Relaxed structures: F-43m SiGe(110) on R-3m CuInO2(11-20)

3 cells of SiGe(110) on 2 of CuInO2(11-20), with [1-1-2] along [2-201]; the film is strained by +4.6% and −2.6% in the plane and −1.0% along its normal. The learned potential PET-MAD placed the film on the substrate, for up to three pairs of terminations. DFT then relaxed up to 6 Å on each side of the interface, with the rest of the substrate held and the rest of the film rigid, and the same atoms of each slab alone.

The interface (Cu28Ge36H6In28O56Si36), relaxed in r2SCAN+rVV10:
190
Lattice="-3.8097 5.786 0 -7.6194 -5.786 0 0 0 60.48" pbc="T T F"
O -8.395 -1.834 7.398
O -2.68 -1.834 7.398
O -8.748 1.81 7.41
O -3.033 1.81 7.41
In -6.668 -2.906 7.495
Cu -8.572 -0.012 7.528
Cu -2.858 -0.012 7.528
In -4.763 2.88 7.495
In -7.619 2.888 8.925
In -1.905 2.888 8.925
O -7.659 -3.983 9.071
O -5.676 -1.816 9.065
Cu -5.717 -0.007 9.142
O -5.754 1.803 9.071
O -3.771 3.97 9.065
Cu -3.812 5.779 9.142
O -8.573 -1.833 10.646
O -2.859 -1.833 10.646
Cu -8.567 -0.003 10.638
Cu -2.852 -0.003 10.638
O -8.569 1.829 10.649
O -2.855 1.829 10.649
In -6.666 -2.895 10.678
In -4.761 2.891 10.678
O -7.619 -3.955 12.294
In -3.81 -2.893 12.294
O -5.715 -1.831 12.294
Cu -5.715 0 12.294
Cu 0 0 12.294
O -5.715 1.831 12.294
In -1.905 2.893 12.294
O -3.81 3.955 12.294
In -6.667 -2.893 13.943
O -8.572 -1.831 13.943
O -2.857 -1.831 13.943
Cu -8.572 0 13.943
Cu -2.857 0 13.943
O -8.572 1.831 13.943
O -2.857 1.831 13.943
In -4.762 2.893 13.943
O -7.619 -3.955 15.593
In -3.81 -2.893 15.593
O -5.715 -1.831 15.593
Cu -5.715 0 15.593
Cu 0 0 15.593
O -5.715 1.831 15.593
In -1.905 2.893 15.593
O -3.81 3.955 15.593
In -6.667 -2.893 17.242
O -8.572 -1.831 17.242
O -2.857 -1.831 17.242
Cu -8.572 0 17.242
Cu -2.857 0 17.242
O -8.572 1.831 17.242
O -2.857 1.831 17.242
In -4.762 2.893 17.242
O -7.619 -3.955 18.892
In -3.81 -2.893 18.892
O -5.715 -1.831 18.892
Cu -5.715 0 18.892
Cu 0 0 18.892
O -5.715 1.831 18.892
In -1.905 2.893 18.892
O -3.81 3.955 18.892
In -6.667 -2.893 20.542
O -8.572 -1.831 20.542
O -2.857 -1.831 20.542
Cu -8.572 0 20.542
Cu -2.857 0 20.542
O -8.572 1.831 20.542
O -2.857 1.831 20.542
In -4.762 2.893 20.542
O -7.619 -3.955 22.191
In -3.81 -2.893 22.191
O -5.715 -1.831 22.191
Cu -5.715 0 22.191
Cu 0 0 22.191
O -5.715 1.831 22.191
In -1.905 2.893 22.191
O -3.81 3.955 22.191
In -6.667 -2.893 23.841
O -8.572 -1.831 23.841
O -2.857 -1.831 23.841
Cu -8.572 0 23.841
Cu -2.857 0 23.841
O -8.572 1.831 23.841
O -2.857 1.831 23.841
In -4.762 2.893 23.841
O -7.626 -4.009 25.372
O -5.705 -1.86 25.536
Cu -5.699 -0.038 25.526
O -5.704 1.785 25.455
In -7.603 2.847 25.501
In -1.893 2.861 25.489
O -3.822 3.914 25.546
Cu -3.788 5.74 25.482
Cu -3.006 -0.186 26.973
Cu -8.598 -0.101 27.018
O -2.953 1.648 26.978
In -6.705 -2.958 27.107
O -8.6 -1.927 27.116
O -8.574 1.764 27.102
O -2.855 -1.977 27.189
In -4.758 2.814 27.165
Cu -10.88 -0.373 28.072
O -7.56 -4.401 28.259
Cu -5.674 -0.126 28.574
O -5.592 1.657 28.677
In -1.877 1.901 28.793
In -7.595 2.419 28.913
O -6.25 -1.884 28.99
O -3.252 3.65 29
Ge -8.779 0.167 30.303
Si -3.181 4.575 30.413
Si -6.962 -1.454 30.471
Ge -1.431 0.028 30.629
Si -3.252 -1.499 30.664
Ge -5.112 -0.107 31.031
Ge -6.971 -2.985 32.377
Si -8.863 1.337 32.443
Ge -3.115 3.061 32.395
Si -1.321 1.457 32.529
Si -5.039 1.657 32.551
Ge -7.058 2.904 32.61
Si -6.98 -1.479 34.336
Ge -8.875 0.006 34.425
Ge -5.09 0.033 34.401
Ge -1.273 0.035 34.445
Si -3.167 4.373 34.411
Si -3.18 -1.407 34.465
Ge -6.982 -2.864 36.351
Si -8.887 1.466 36.351
Si -5.077 1.466 36.351
Si -1.268 1.466 36.351
Ge -6.982 2.922 36.351
Ge -3.173 2.922 36.351
Si -6.982 -1.427 38.286
Si -3.173 -1.427 38.286
Ge -8.887 0.029 38.286
Ge -5.077 0.029 38.286
Ge -1.268 0.029 38.286
Si -3.173 4.359 38.286
Ge -6.982 -2.864 40.222
Si -8.887 1.466 40.222
Si -5.077 1.466 40.222
Si -1.268 1.466 40.222
Ge -6.982 2.922 40.222
Ge -3.173 2.922 40.222
Si -6.982 -1.427 42.157
Si -3.173 -1.427 42.157
Ge -8.887 0.029 42.157
Ge -5.077 0.029 42.157
Ge -1.268 0.029 42.157
Si -3.173 4.359 42.157
Ge -6.982 -2.864 44.092
Si -8.887 1.466 44.092
Si -5.077 1.466 44.092
Si -1.268 1.466 44.092
Ge -6.982 2.922 44.092
Ge -3.173 2.922 44.092
Si -6.982 -1.427 46.028
Si -3.173 -1.427 46.028
Ge -8.887 0.029 46.028
Ge -5.077 0.029 46.028
Ge -1.268 0.029 46.028
Si -3.173 4.359 46.028
Ge -6.978 -2.862 47.959
Si -8.884 1.468 47.962
Si -5.074 1.467 47.962
Si -1.265 1.468 47.962
Ge -6.978 2.924 47.959
Ge -3.168 2.924 47.959
Si -6.976 -1.417 49.89
Si -3.166 -1.417 49.89
Ge -8.879 0.028 49.891
Ge -5.069 0.028 49.891
Ge -1.26 0.028 49.891
Si -3.166 4.369 49.89
Ge -6.974 -2.891 51.764
Si -8.879 1.494 51.781
Si -5.07 1.494 51.781
Si -1.26 1.494 51.781
Ge -6.974 2.895 51.764
Ge -3.164 2.895 51.764
H -8.873 0.677 53.031
H -5.063 0.677 53.031
H -1.253 0.677 53.031
H -6.976 -2.057 53.056
H -3.166 -2.057 53.056
H -3.166 3.729 53.056

The strained slab of F-43m SiGe(110) alone (Ge36H6Si36), relaxed in r2SCAN+rVV10:
78
Lattice="-3.8097 5.786 0 -7.6194 -5.786 0 0 0 35.84" pbc="T T F"
Ge -8.877 0.116 6.608
Ge -5.068 0.117 6.608
Ge -1.258 0.117 6.609
Si -6.973 -1.071 7.366
Si -3.163 -1.071 7.366
Si -3.163 4.715 7.366
Ge -6.978 -2.982 8.734
Si -8.882 1.382 8.694
Si -5.073 1.382 8.695
Si -1.263 1.382 8.695
Ge -6.978 2.805 8.735
Ge -3.169 2.804 8.735
Si -6.984 -1.455 10.651
Si -3.175 -1.454 10.652
Ge -8.891 0.007 10.656
Ge -5.084 0.007 10.656
Ge -1.273 0.006 10.656
Si -3.173 4.332 10.652
Ge -6.987 -2.896 12.598
Si -8.892 1.433 12.598
Si -5.082 1.433 12.598
Si -1.272 1.433 12.598
Ge -6.987 2.89 12.598
Ge -3.177 2.89 12.598
Si -6.987 -1.46 14.533
Si -3.177 -1.46 14.533
Ge -8.892 -0.003 14.533
Ge -5.082 -0.003 14.533
Ge -1.272 -0.003 14.533
Si -3.177 4.326 14.533
Ge -6.987 -2.896 16.468
Si -8.892 1.433 16.468
Si -5.082 1.433 16.468
Si -1.272 1.433 16.468
Ge -6.987 2.89 16.468
Ge -3.177 2.89 16.468
Si -6.987 -1.46 18.404
Si -3.177 -1.46 18.404
Ge -8.892 -0.003 18.404
Ge -5.082 -0.003 18.404
Ge -1.272 -0.003 18.404
Si -3.177 4.326 18.404
Ge -6.987 -2.896 20.339
Si -8.892 1.433 20.339
Si -5.082 1.433 20.339
Si -1.272 1.433 20.339
Ge -6.987 2.89 20.339
Ge -3.177 2.89 20.339
Si -6.987 -1.46 22.274
Si -3.177 -1.46 22.274
Ge -8.892 -0.003 22.274
Ge -5.082 -0.003 22.274
Ge -1.272 -0.003 22.274
Si -3.177 4.326 22.274
Ge -6.982 -2.895 24.206
Si -8.889 1.435 24.208
Si -5.079 1.435 24.208
Si -1.269 1.435 24.208
Ge -6.982 2.891 24.206
Ge -3.173 2.891 24.206
Si -6.981 -1.45 26.137
Si -3.171 -1.45 26.137
Ge -8.884 -0.005 26.138
Ge -5.074 -0.005 26.138
Ge -1.264 -0.005 26.138
Si -3.171 4.336 26.137
Ge -6.979 -2.923 28.01
Si -8.884 1.461 28.027
Si -5.074 1.461 28.027
Si -1.264 1.461 28.027
Ge -6.979 2.863 28.01
Ge -3.169 2.863 28.01
H -6.98 -2.09 29.303
H -3.171 -2.09 29.303
H -8.877 0.645 29.278
H -5.068 0.645 29.278
H -1.258 0.645 29.278
H -3.171 3.696 29.303
